Relaxed structures from a DFT study of V on Al's site at the antiphase boundary on (110) in NiAl (Pm-3m)

They can include metastable forms and reference structures, such as a clean host or a free molecule. Learned potentials proposed many of the starting structures, and made any amorphous part.

A guest at one site (Al71Ni72V), relaxed in r2SCAN:
144
Lattice="0 8.1003 0 -8.5917 0 0 -1.4319 -2.842 24.3886" pbc="T T T"
Ni -8.596 6.491 0.949
Ni -5.732 6.489 0.949
Al -7.164 0.415 0.954
Al -4.302 0.417 0.953
Al -1.436 0.416 0.953
Ni -8.595 2.441 0.958
Ni -5.734 2.439 0.959
Ni -2.868 2.441 0.958
Al -7.164 4.465 0.955
Al -4.302 4.464 0.954
Al -1.436 4.465 0.954
Ni -2.869 6.491 0.956
Ni -8.597 0.413 2.98
Ni -5.732 0.414 2.982
Ni -2.868 0.413 2.978
Al -7.165 2.44 2.983
Al -4.301 2.44 2.982
Al -1.436 2.44 2.982
Ni -8.597 4.467 2.984
Ni -5.732 4.467 2.984
Ni -2.869 4.462 2.98
Al -7.164 6.49 2.973
Al -4.301 6.49 2.975
Al -1.436 6.49 2.974
Al -7.165 0.417 5.004
Al -4.299 0.42 5.006
Al -1.44 0.42 5.006
Ni -8.598 2.443 5.01
Ni -5.732 2.443 5.01
Ni -2.869 2.444 5.007
Al -7.165 4.47 5.007
Al -4.299 4.467 5.008
Al -1.439 4.467 5.008
Ni -8.602 6.493 4.992
Ni -5.728 6.493 4.992
Ni -2.869 6.493 4.995
Ni -8.6 0.418 7.024
Ni -5.732 0.419 7.025
Ni -2.871 0.434 7.04
Al -7.165 2.445 7.032
Al -4.308 2.447 7.038
Al -1.431 2.446 7.039
Ni -8.598 4.478 7.03
Ni -5.734 4.479 7.03
Ni -2.869 4.474 7.041
Al -7.165 6.496 7.021
Al -4.298 6.496 7.019
Al -1.44 6.497 7.02
Ni -8.608 6.482 9.035
Ni -5.724 6.481 9.035
Ni -2.869 6.474 9.049
Al -7.165 0.401 9.056
Al -4.305 0.412 9.064
Al -1.435 0.413 9.063
Ni -8.553 2.436 9.091
Ni -5.777 2.436 9.089
Ni -2.871 2.432 9.057
Al -4.309 4.449 9.066
Al -1.43 4.449 9.067
Al -7.165 4.462 9.06
Al -4.3 2.427 11.042
Al -1.439 2.428 11.042
Al -7.165 6.487 11.02
Al -4.307 6.479 11.031
Al -1.432 6.48 11.031
Ni -8.588 0.426 11.068
Ni -5.741 0.424 11.07
Ni -2.869 0.392 11.07
V -7.163 2.4 11.125
Ni -8.561 4.421 11.083
Ni -5.772 4.42 11.084
Ni -2.87 4.46 11.064
Ni -7.166 -0.354 13.172
Ni -4.291 -0.376 13.192
Ni -1.444 -0.375 13.192
Al -8.604 1.648 13.245
Al -5.724 1.646 13.246
Al -2.868 1.65 13.235
Ni -7.165 3.695 13.186
Ni -4.308 3.684 13.184
Ni -1.431 3.685 13.183
Al -8.593 5.71 13.231
Al -5.736 5.71 13.232
Al -2.869 5.694 13.226
Al -8.595 -0.378 15.202
Al -5.733 -0.379 15.201
Al -2.868 -0.381 15.205
Ni -7.164 1.644 15.239
Ni -4.304 1.647 15.217
Ni -1.433 1.645 15.217
Al -8.599 3.673 15.209
Al -5.729 3.674 15.209
Al -2.868 3.67 15.197
Ni -7.165 5.698 15.216
Ni -4.3 5.697 15.213
Ni -1.437 5.695 15.214
Ni -7.164 -0.425 17.232
Ni -4.301 -0.414 17.232
Ni -1.435 -0.414 17.232
Al -8.6 1.615 17.248
Al -5.729 1.616 17.249
Al -2.868 1.619 17.243
Ni -7.164 3.629 17.238
Ni -4.298 3.639 17.233
Ni -1.437 3.639 17.233
Al -8.597 5.667 17.242
Al -5.731 5.666 17.242
Al -2.868 5.668 17.242
Al -8.596 -0.402 19.262
Al -5.733 -0.402 19.262
Al -2.867 -0.402 19.261
Ni -7.164 1.625 19.269
Ni -4.297 1.623 19.274
Ni -1.439 1.625 19.275
Al -8.597 3.648 19.262
Al -5.731 3.648 19.262
Al -2.868 3.649 19.262
Ni -7.164 5.674 19.269
Ni -4.301 5.674 19.268
Ni -1.436 5.675 19.269
Al -8.596 -2.42 21.291
Al -5.732 -2.421 21.291
Al -2.869 -2.422 21.29
Ni -7.164 -0.392 21.29
Ni -4.3 -0.396 21.289
Ni -1.437 -0.395 21.292
Al -8.595 1.629 21.292
Al -5.733 1.628 21.292
Al -2.869 1.628 21.294
Ni -7.164 3.659 21.288
Ni -4.3 3.655 21.29
Ni -1.436 3.656 21.29
Ni -7.164 -2.428 23.313
Ni -4.301 -2.425 23.315
Ni -1.436 -2.428 23.313
Al -8.596 -0.401 23.319
Al -5.733 -0.4 23.318
Al -2.868 -0.4 23.319
Ni -7.165 1.624 23.315
Ni -4.3 1.625 23.316
Ni -1.436 1.624 23.315
Al -8.596 3.649 23.314
Al -5.732 3.65 23.315
Al -2.869 3.65 23.316

A guest at one site (Al71Ni72V), relaxed in r2SCAN:
144
Lattice="0 8.1003 0 -8.5917 0 0 -1.4319 -2.842 24.3886" pbc="T T T"
Al -7.165 4.468 0.949
Al -7.164 0.419 0.957
Al -4.301 0.418 0.955
Al -1.436 0.419 0.956
Ni -8.596 2.446 0.959
Ni -5.732 2.445 0.959
Ni -2.869 2.443 0.957
Al -4.301 4.469 0.95
Al -1.437 4.469 0.95
Ni -8.596 6.493 0.958
Ni -5.733 6.492 0.96
Ni -2.868 6.495 0.956
Ni -8.596 0.417 2.99
Ni -5.733 0.417 2.991
Ni -2.869 0.417 2.987
Al -7.165 2.445 2.979
Al -4.3 2.442 2.977
Al -1.437 2.442 2.976
Ni -8.6 4.467 2.973
Ni -5.73 4.468 2.973
Ni -2.869 4.467 2.978
Al -7.165 6.492 2.979
Al -4.299 6.495 2.977
Al -1.438 6.495 2.977
Al -7.165 0.426 5.019
Al -4.306 0.425 5.016
Al -1.432 0.425 5.017
Ni -2.869 2.448 4.997
Ni -8.602 2.453 4.991
Ni -5.729 2.454 4.99
Al -7.165 4.475 5.004
Al -4.3 4.475 5.004
Al -1.438 4.476 5.004
Ni -8.601 6.496 4.989
Ni -5.728 6.496 4.99
Ni -2.87 6.502 4.998
Ni -2.871 0.436 7.032
Al -7.165 2.462 7.02
Al -4.305 2.451 7.028
Al -1.434 2.451 7.028
Ni -8.604 4.488 7.024
Ni -5.727 4.487 7.024
Ni -2.869 4.487 7.037
Al -7.165 6.501 7.018
Al -4.305 6.509 7.028
Al -1.434 6.51 7.027
Ni -8.572 0.438 7.078
Ni -5.758 0.437 7.078
V -7.165 0.412 9.084
Al -4.29 0.407 9.066
Al -1.448 0.408 9.064
Ni -8.578 2.414 9.058
Ni -5.755 2.413 9.059
Ni -2.87 2.444 9.05
Al -7.166 4.459 9.059
Al -4.307 4.459 9.059
Al -1.431 4.459 9.059
Ni -8.573 6.506 9.054
Ni -5.757 6.505 9.055
Ni -2.869 6.472 9.052
Ni -8.571 0.396 11.05
Ni -5.759 0.396 11.047
Al -7.166 2.446 11.048
Al -4.296 2.424 11.035
Al -1.443 2.425 11.035
Al -7.165 6.46 11.045
Al -4.304 6.486 11.035
Al -1.435 6.485 11.034
Ni -2.868 0.397 11.077
Ni -8.611 4.447 11.074
Ni -5.721 4.446 11.073
Ni -2.87 4.453 11.069
Ni -7.162 -0.374 13.185
Ni -4.308 -0.377 13.196
Ni -1.431 -0.377 13.196
Al -8.599 1.64 13.236
Al -5.729 1.64 13.236
Al -2.868 1.636 13.236
Ni -7.165 3.673 13.197
Ni -4.299 3.667 13.194
Ni -1.44 3.667 13.194
Al -8.601 5.689 13.234
Al -5.727 5.688 13.233
Al -2.868 5.692 13.233
Al -8.594 -0.391 15.203
Al -5.734 -0.391 15.204
Al -2.868 -0.388 15.203
Ni -7.164 1.634 15.223
Ni -4.301 1.636 15.221
Ni -1.436 1.635 15.222
Al -8.597 3.66 15.205
Al -5.732 3.66 15.205
Al -2.868 3.66 15.205
Ni -7.164 5.68 15.214
Ni -4.3 5.687 15.221
Ni -1.437 5.687 15.22
Ni -7.164 -0.417 17.229
Ni -4.298 -0.417 17.233
Ni -1.436 -0.416 17.234
Al -8.596 1.614 17.245
Al -5.732 1.614 17.246
Al -2.869 1.615 17.246
Ni -7.164 3.631 17.236
Ni -4.301 3.634 17.232
Ni -1.434 3.634 17.232
Al -8.596 5.665 17.244
Al -5.734 5.665 17.244
Al -2.867 5.665 17.246
Al -8.595 -0.405 19.261
Al -5.732 -0.404 19.262
Al -2.869 -0.404 19.263
Ni -7.165 1.624 19.272
Ni -4.3 1.621 19.272
Ni -1.435 1.621 19.271
Al -8.597 3.647 19.263
Al -5.731 3.647 19.263
Al -2.868 3.646 19.261
Ni -7.163 5.673 19.271
Ni -4.3 5.672 19.272
Ni -1.437 5.672 19.274
Al -8.596 -2.423 21.294
Al -5.734 -2.423 21.294
Al -2.868 -2.423 21.294
Ni -7.165 -0.394 21.289
Ni -4.301 -0.397 21.291
Ni -1.436 -0.396 21.29
Al -8.596 1.627 21.292
Al -5.732 1.627 21.291
Al -2.869 1.627 21.291
Ni -7.165 3.652 21.289
Ni -4.3 3.654 21.292
Ni -1.437 3.652 21.29
Ni -7.166 -2.425 23.317
Ni -4.3 -2.424 23.314
Ni -1.435 -2.423 23.317
Al -8.596 -0.399 23.318
Al -5.734 -0.4 23.318
Al -2.868 -0.399 23.318
Ni -7.163 1.626 23.309
Ni -4.3 1.626 23.316
Ni -1.437 1.626 23.308
Al -8.596 3.652 23.318
Al -5.734 3.653 23.318
Al -2.868 3.652 23.318

A guest at one site (Al71Ni72V), relaxed in r2SCAN:
144
Lattice="0 8.1003 0 -8.5917 0 0 -1.4319 -2.842 24.3886" pbc="T T T"
Al -4.299 0.419 0.95
Al -1.439 0.419 0.95
Al -4.299 4.467 0.95
Al -1.439 4.467 0.949
Ni -8.601 6.493 0.947
Ni -5.728 6.494 0.947
Al -7.165 0.416 0.953
Ni -8.598 2.443 0.965
Ni -5.732 2.443 0.965
Ni -2.869 2.443 0.962
Al -7.165 4.47 0.953
Ni -2.869 6.493 0.954
Ni -8.603 0.412 2.967
Ni -5.727 0.412 2.968
Ni -2.87 0.416 2.981
Al -7.165 2.442 2.986
Al -4.303 2.442 2.984
Al -1.435 2.442 2.984
Ni -8.603 4.468 2.968
Ni -5.728 4.469 2.967
Ni -2.869 4.466 2.98
Al -7.165 6.492 2.973
Al -4.301 6.492 2.975
Al -1.437 6.492 2.974
Al -7.166 0.414 4.994
Al -4.305 0.426 5.012
Al -1.434 0.427 5.011
Ni -8.577 2.448 5.028
Ni -5.755 2.447 5.028
Ni -2.872 2.447 4.994
Al -7.165 4.482 4.994
Al -4.305 4.468 5.011
Al -1.435 4.468 5.01
Ni -8.605 6.498 4.987
Ni -5.726 6.497 4.987
Ni -2.869 6.498 4.999
Ni -2.869 0.421 7.04
Ni -8.572 0.459 7.036
Ni -5.758 0.458 7.037
V -7.167 2.45 7.019
Al -4.293 2.452 7.029
Al -1.446 2.452 7.027
Ni -8.572 4.457 7.035
Ni -5.761 4.456 7.036
Ni -2.87 4.494 7.038
Al -7.165 6.502 7.024
Al -4.309 6.501 7.023
Al -1.43 6.501 7.023
Ni -8.565 2.433 9.027
Ni -5.765 2.432 9.026
Ni -2.87 6.481 9.047
Al -7.165 0.397 9.076
Al -4.307 0.409 9.063
Al -1.431 0.409 9.064
Ni -2.868 2.427 9.057
Al -4.304 4.45 9.063
Al -7.165 4.465 9.075
Al -1.435 4.451 9.062
Ni -8.605 6.479 9.056
Ni -5.725 6.479 9.056
Al -7.165 2.423 11.039
Al -4.307 2.426 11.033
Al -1.431 2.425 11.034
Al -7.165 6.476 11.035
Al -4.299 6.477 11.038
Al -1.439 6.477 11.038
Ni -8.602 0.389 11.088
Ni -5.727 0.389 11.086
Ni -2.87 0.399 11.071
Ni -8.604 4.446 11.082
Ni -5.726 4.446 11.082
Ni -2.868 4.442 11.075
Ni -7.165 -0.379 13.2
Ni -4.298 -0.379 13.203
Ni -1.439 -0.379 13.202
Al -8.598 1.641 13.235
Al -5.73 1.64 13.234
Al -2.868 1.643 13.23
Ni -7.163 3.67 13.199
Ni -4.303 3.672 13.2
Ni -1.433 3.672 13.201
Al -8.595 5.693 13.233
Al -5.732 5.693 13.233
Al -2.867 5.688 13.235
Al -8.596 -0.383 15.207
Al -5.733 -0.384 15.206
Al -2.867 -0.385 15.207
Ni -7.163 1.644 15.219
Ni -4.298 1.641 15.221
Ni -1.438 1.641 15.222
Al -8.596 3.665 15.204
Al -5.731 3.665 15.205
Al -2.868 3.666 15.205
Ni -7.164 5.691 15.223
Ni -4.302 5.691 15.22
Ni -1.434 5.691 15.221
Ni -7.162 -0.41 17.235
Ni -4.3 -0.412 17.233
Ni -1.437 -0.412 17.236
Al -8.595 1.619 17.245
Al -5.732 1.62 17.246
Al -2.869 1.619 17.247
Ni -7.164 3.641 17.231
Ni -4.299 3.638 17.232
Ni -1.435 3.638 17.231
Al -8.596 5.671 17.247
Al -5.731 5.67 17.247
Al -2.869 5.669 17.246
Al -8.595 -0.402 19.265
Al -5.733 -0.402 19.265
Al -2.868 -0.402 19.265
Ni -7.164 1.624 19.27
Ni -4.3 1.623 19.274
Ni -1.436 1.624 19.271
Al -8.596 3.648 19.261
Al -5.731 3.648 19.261
Al -2.869 3.648 19.261
Ni -7.164 5.671 19.27
Ni -4.3 5.673 19.274
Ni -1.436 5.673 19.271
Al -8.596 -2.421 21.293
Al -5.734 -2.42 21.293
Al -2.867 -2.42 21.293
Ni -7.166 -0.395 21.293
Ni -4.3 -0.394 21.29
Ni -1.435 -0.394 21.293
Al -8.596 1.629 21.293
Al -5.734 1.628 21.293
Al -2.867 1.628 21.293
Ni -7.164 3.655 21.283
Ni -4.301 3.656 21.291
Ni -1.437 3.656 21.283
Ni -7.165 -2.424 23.318
Ni -4.3 -2.423 23.313
Ni -1.436 -2.424 23.316
Al -8.596 -0.398 23.321
Al -5.733 -0.398 23.318
Al -2.868 -0.398 23.319
Ni -7.164 1.629 23.317
Ni -4.301 1.626 23.313
Ni -1.436 1.629 23.317
Al -8.597 3.652 23.312
Al -5.733 3.653 23.313
Al -2.869 3.653 23.313

A guest at one site (Al71Ni72V), relaxed in r2SCAN:
144
Lattice="0 8.1003 0 -8.5917 0 0 -1.4319 -2.842 24.3886" pbc="T T T"
Al -7.165 0.41 0.944
Al -7.165 4.475 0.943
Ni -8.603 6.493 0.946
Ni -5.726 6.493 0.946
Al -4.305 0.421 0.957
Al -1.433 0.422 0.956
Ni -8.573 2.443 0.988
Ni -5.757 2.441 0.988
Ni -2.87 2.443 0.951
Al -4.305 4.463 0.956
Al -1.434 4.463 0.956
Ni -2.869 6.493 0.958
Ni -8.573 0.443 2.982
Ni -5.755 0.442 2.982
Ni -2.869 0.402 2.98
V -7.165 2.442 2.982
Al -4.289 2.442 2.979
Al -1.449 2.442 2.978
Ni -8.573 4.441 2.98
Ni -5.758 4.44 2.981
Ni -2.87 4.479 2.98
Al -7.165 6.493 2.979
Al -4.31 6.492 2.978
Al -1.428 6.493 2.978
Al -7.165 0.415 5.019
Al -4.303 0.427 5.005
Al -1.434 0.427 5.005
Ni -8.577 2.447 4.97
Ni -5.753 2.446 4.969
Ni -2.868 2.448 5.006
Al -7.165 4.48 5.019
Al -4.304 4.468 5.005
Al -1.434 4.469 5.004
Ni -8.605 6.498 5.008
Ni -5.725 6.497 5.008
Ni -2.869 6.497 4.995
Ni -5.728 0.431 7.049
Ni -2.87 0.435 7.038
Al -7.165 2.454 7.018
Al -4.304 2.453 7.02
Al -1.435 2.452 7.02
Ni -8.603 4.488 7.049
Ni -2.868 4.483 7.038
Al -7.165 6.503 7.028
Al -4.3 6.503 7.027
Al -1.438 6.504 7.027
Ni -8.601 0.43 7.05
Ni -5.728 4.488 7.05
Ni -8.599 2.432 9.044
Ni -5.731 2.432 9.044
Ni -2.869 2.431 9.048
Al -7.165 0.404 9.066
Al -4.3 0.407 9.068
Al -1.438 0.407 9.068
Al -7.165 4.459 9.065
Al -4.298 4.456 9.068
Al -1.44 4.456 9.068
Ni -8.601 6.481 9.057
Ni -5.73 6.481 9.057
Ni -2.869 6.482 9.052
Al -7.165 2.43 11.034
Al -4.302 2.428 11.037
Al -1.436 2.43 11.036
Al -7.165 6.479 11.039
Al -4.3 6.48 11.04
Al -1.439 6.48 11.04
Ni -8.596 0.397 11.073
Ni -5.735 0.397 11.072
Ni -2.867 0.4 11.073
Ni -5.731 4.449 11.071
Ni -2.87 4.447 11.075
Ni -8.597 4.451 11.069
Ni -7.164 -0.377 13.198
Ni -4.3 -0.376 13.198
Ni -1.439 -0.377 13.201
Al -8.596 1.641 13.231
Al -5.733 1.642 13.232
Al -2.868 1.643 13.232
Ni -7.165 3.675 13.194
Ni -4.301 3.674 13.196
Ni -1.435 3.674 13.195
Al -8.596 5.693 13.233
Al -5.731 5.693 13.234
Al -2.869 5.691 13.234
Al -8.596 -0.386 15.207
Al -5.733 -0.386 15.207
Al -2.868 -0.386 15.207
Ni -7.164 1.64 15.217
Ni -4.3 1.639 15.219
Ni -1.436 1.64 15.218
Al -8.596 3.664 15.202
Al -5.732 3.664 15.203
Al -2.869 3.664 15.203
Ni -7.164 5.687 15.218
Ni -4.301 5.69 15.222
Ni -1.436 5.688 15.219
Ni -7.166 -0.415 17.235
Ni -4.3 -0.414 17.232
Ni -1.434 -0.414 17.235
Al -8.596 1.617 17.246
Al -5.734 1.616 17.245
Al -2.867 1.616 17.246
Ni -7.163 3.636 17.225
Ni -4.3 3.636 17.232
Ni -1.436 3.636 17.224
Al -8.596 5.667 17.246
Al -5.733 5.668 17.246
Al -2.867 5.668 17.246
Al -8.596 -0.403 19.266
Al -5.733 -0.403 19.264
Al -2.868 -0.403 19.264
Ni -7.164 1.624 19.274
Ni -4.301 1.621 19.27
Ni -1.436 1.624 19.273
Al -8.596 3.647 19.258
Al -5.733 3.647 19.259
Al -2.868 3.647 19.259
Ni -7.165 5.671 19.274
Ni -4.3 5.673 19.271
Ni -1.436 5.671 19.273
Al -8.597 -2.425 21.292
Al -5.731 -2.422 21.29
Al -2.87 -2.422 21.29
Ni -7.165 -0.396 21.299
Ni -4.301 -0.396 21.295
Ni -1.437 -0.396 21.299
Al -8.597 1.63 21.292
Al -5.731 1.626 21.29
Al -2.871 1.626 21.289
Ni -7.161 3.654 21.283
Ni -4.301 3.654 21.288
Ni -1.44 3.654 21.283
Ni -7.159 -2.429 23.304
Ni -4.302 -2.424 23.316
Ni -1.442 -2.429 23.303
Al -8.597 -0.4 23.325
Al -5.736 -0.399 23.323
Al -2.865 -0.4 23.324
Ni -7.16 1.629 23.304
Ni -4.301 1.625 23.315
Ni -1.442 1.629 23.305
Al -8.597 3.651 23.314
Al -5.732 3.65 23.314
Al -2.869 3.651 23.314

A guest at one site (Al71Ni72V), relaxed in r2SCAN:
144
Lattice="0 8.1003 0 -8.5917 0 0 -1.4319 -2.842 24.3886" pbc="T T T"
V -7.164 0.421 0.955
Al -4.289 0.42 0.954
Al -1.448 0.42 0.953
Ni -8.573 2.42 0.956
Ni -5.758 2.419 0.956
Ni -2.869 2.458 0.956
Al -7.165 4.47 0.954
Al -4.309 4.47 0.953
Al -1.428 4.47 0.953
Ni -8.572 6.522 0.956
Ni -5.756 6.521 0.957
Ni -2.869 6.482 0.957
Ni -5.754 0.416 2.95
Ni -8.574 0.417 2.951
Ni -2.868 0.417 2.986
Al -4.304 2.439 2.975
Al -1.434 2.439 2.974
Al -7.164 2.451 2.99
Ni -8.604 4.467 2.989
Ni -5.725 4.466 2.989
Ni -2.869 4.466 2.978
Al -7.164 6.486 2.989
Al -4.303 6.497 2.976
Al -1.433 6.497 2.975
Al -7.165 0.424 5.001
Al -4.304 0.424 5.002
Al -1.434 0.423 5.002
Ni -2.868 2.447 4.998
Ni -8.602 2.453 5.01
Ni -5.728 2.453 5.011
Al -7.165 4.474 5.01
Al -4.301 4.474 5.011
Al -1.438 4.474 5.011
Ni -8.602 6.496 5.011
Ni -5.727 6.496 5.01
Ni -2.869 6.499 4.998
Ni -8.598 0.434 7.029
Ni -5.732 0.434 7.029
Ni -2.869 0.434 7.033
Al -7.165 2.454 7.025
Al -4.299 2.451 7.027
Al -1.44 2.451 7.027
Ni -8.601 4.483 7.045
Ni -5.73 4.483 7.046
Ni -2.87 4.484 7.041
Al -7.165 6.5 7.026
Al -4.299 6.504 7.028
Al -1.439 6.503 7.028
Ni -8.598 2.429 9.047
Ni -5.732 2.429 9.049
Ni -8.597 6.477 9.049
Ni -5.733 6.477 9.05
Al -7.165 0.403 9.061
Al -4.301 0.403 9.063
Al -1.437 0.403 9.064
Ni -2.871 2.428 9.052
Al -7.165 4.454 9.071
Al -4.301 4.454 9.069
Al -1.437 4.454 9.069
Ni -2.869 6.479 9.052
Al -7.166 2.425 11.035
Al -4.302 2.426 11.037
Al -1.437 2.424 11.036
Al -7.165 6.475 11.038
Al -4.302 6.476 11.038
Al -1.436 6.478 11.037
Ni -8.594 0.395 11.069
Ni -5.734 0.394 11.07
Ni -2.87 0.395 11.072
Ni -8.598 4.443 11.079
Ni -5.733 4.444 11.08
Ni -2.868 4.445 11.073
Ni -7.166 -0.377 13.196
Ni -4.299 -0.38 13.198
Ni -1.437 -0.378 13.196
Al -8.596 1.64 13.231
Al -5.732 1.639 13.231
Al -2.869 1.639 13.231
Ni -7.165 3.669 13.197
Ni -4.3 3.67 13.2
Ni -1.437 3.668 13.198
Al -8.596 5.69 13.234
Al -5.734 5.69 13.236
Al -2.867 5.689 13.234
Al -8.596 -0.386 15.205
Al -5.734 -0.388 15.205
Al -2.867 -0.387 15.205
Ni -7.164 1.639 15.214
Ni -4.3 1.639 15.22
Ni -1.436 1.639 15.213
Al -8.596 3.663 15.206
Al -5.734 3.665 15.206
Al -2.867 3.664 15.207
Ni -7.167 5.689 15.222
Ni -4.3 5.689 15.219
Ni -1.435 5.689 15.222
Ni -7.164 -0.412 17.235
Ni -4.3 -0.414 17.23
Ni -1.436 -0.412 17.234
Al -8.597 1.618 17.241
Al -5.733 1.618 17.242
Al -2.868 1.618 17.242
Ni -7.164 3.635 17.235
Ni -4.3 3.637 17.231
Ni -1.436 3.635 17.234
Al -8.596 5.668 17.249
Al -5.733 5.668 17.247
Al -2.868 5.668 17.247
Al -8.596 -0.4 19.263
Al -5.73 -0.403 19.26
Al -2.87 -0.403 19.26
Ni -7.16 1.623 19.264
Ni -4.3 1.623 19.27
Ni -1.44 1.623 19.264
Al -8.597 3.646 19.263
Al -5.731 3.649 19.26
Al -2.87 3.649 19.26
Ni -7.164 5.674 19.28
Ni -4.3 5.673 19.277
Ni -1.437 5.673 19.28
Al -8.597 -2.421 21.3
Al -5.736 -2.42 21.298
Al -2.865 -2.421 21.299
Ni -7.16 -0.39 21.278
Ni -4.301 -0.395 21.291
Ni -1.442 -0.391 21.28
Al -8.597 1.629 21.289
Al -5.733 1.629 21.289
Al -2.869 1.63 21.289
Ni -7.159 3.652 21.28
Ni -4.302 3.657 21.291
Ni -1.442 3.652 21.279
Ni -7.19 -2.423 23.345
Ni -4.301 -2.422 23.309
Ni -1.412 -2.422 23.347
Al -8.597 -0.389 23.306
Al -5.736 -0.401 23.32
Al -2.865 -0.401 23.32
Ni -7.157 1.629 23.305
Ni -4.3 1.628 23.315
Ni -1.444 1.629 23.305
Al -8.597 3.646 23.307
Al -5.736 3.658 23.321
Al -2.866 3.658 23.32
